Relaxed surfaces of Cs2Cd3TeS3 (Pna21)

Miller indices refer to the conventional cell with roughly a = 14.7 Å, b = 12.2 Å, c = 6.3 Å. A slab's termination, or an adsorbate's site, needn't be the most stable one. Unless it was free, the lattice is the bulk crystal's, which may come from another functional.

A (100) slab (12 Cd, 8 Cs, 12 S and 4 Te atoms), relaxed in r2SCAN+rVV10:
36
Lattice="6.3855 0 0 0 12.0657 0 0 0 31.0454" pbc="T T F"
Cs 4.968 1.71 8.574
Cs 4.503 7.719 8.913
Te 1.776 1.386 10.152
S 1.33 7.293 10.333
S 4.519 4.596 10.426
S 5.099 10.698 10.39
Cd 0.007 5.491 11.794
Cd 0.224 9.084 11.751
Cd 3.238 11.527 11.837
Cd 3.035 6.238 11.889
Cd 6.374 0.301 11.984
Cd 3.228 2.986 11.956
S 4.55 1.312 13.386
S 1.732 4.525 13.377
Te 4.923 7.526 13.443
S 1.45 10.649 13.358
Cs 1.538 1.447 15.417
Cs 4.891 4.32 15.462
Cs 1.698 7.745 15.583
Cs 4.731 10.619 15.628
Te 1.73 4.54 17.602
S 4.643 1.416 17.688
S 4.925 7.54 17.669
S 1.357 10.754 17.66
Cd 0.035 9.08 19.089
Cd 3.181 11.765 19.061
Cd 0.046 0.539 19.209
Cd 6.227 5.828 19.156
Cd 3.417 2.982 19.294
Cd 3.2 6.575 19.251
S 1.326 7.469 20.62
S 1.906 1.368 20.656
S 4.523 4.773 20.712
Te 4.969 10.679 20.894
Cs 1.31 4.346 22.133
Cs 1.775 10.355 22.471

A (100) slab (12 Cd, 8 Cs, 12 S and 4 Te atoms), relaxed in r2SCAN+rVV10 with the first 12 atoms held:
36
Lattice="6.3855 0 0 0 12.0657 0 0 0 30.8465" pbc="T T F"
S 1.393 10.628 13.326
S 4.542 1.301 13.427
S 1.806 4.603 13.359
Te 4.923 7.501 13.505
Cs 1.508 1.451 15.353
Cs 4.897 4.306 15.494
Cs 1.705 7.76 15.552
Cs 4.701 10.614 15.693
Te 1.731 4.565 17.541
S 1.349 10.765 17.618
S 4.585 1.438 17.719
S 4.998 7.463 17.686
Cs 4.92 1.873 8.534
Cs 1.75 10.297 8.666
Cs 4.665 7.441 8.794
Te 1.721 1.517 10.207
S 1.359 7.369 10.291
S 4.988 10.664 10.312
S 4.566 4.601 10.453
Cd 0.098 9.039 11.814
Cd 0.017 5.505 11.872
Cd 3.054 6.308 11.876
Cd 6.345 0.285 11.996
Cd 3.288 3.034 12.034
Cd 3.252 11.609 11.964
Cd 6.295 5.783 19.235
Cd 0.07 9.117 19.158
Cd 3.06 11.711 19.242
Cd 6.321 0.516 19.294
Cd 3.368 3.01 19.293
Cd 3.26 6.617 19.308
S 1.818 1.481 20.59
S 1.337 7.441 20.585
S 4.523 4.758 20.698
Te 4.944 10.656 20.932
Cs 1.337 4.387 22.347
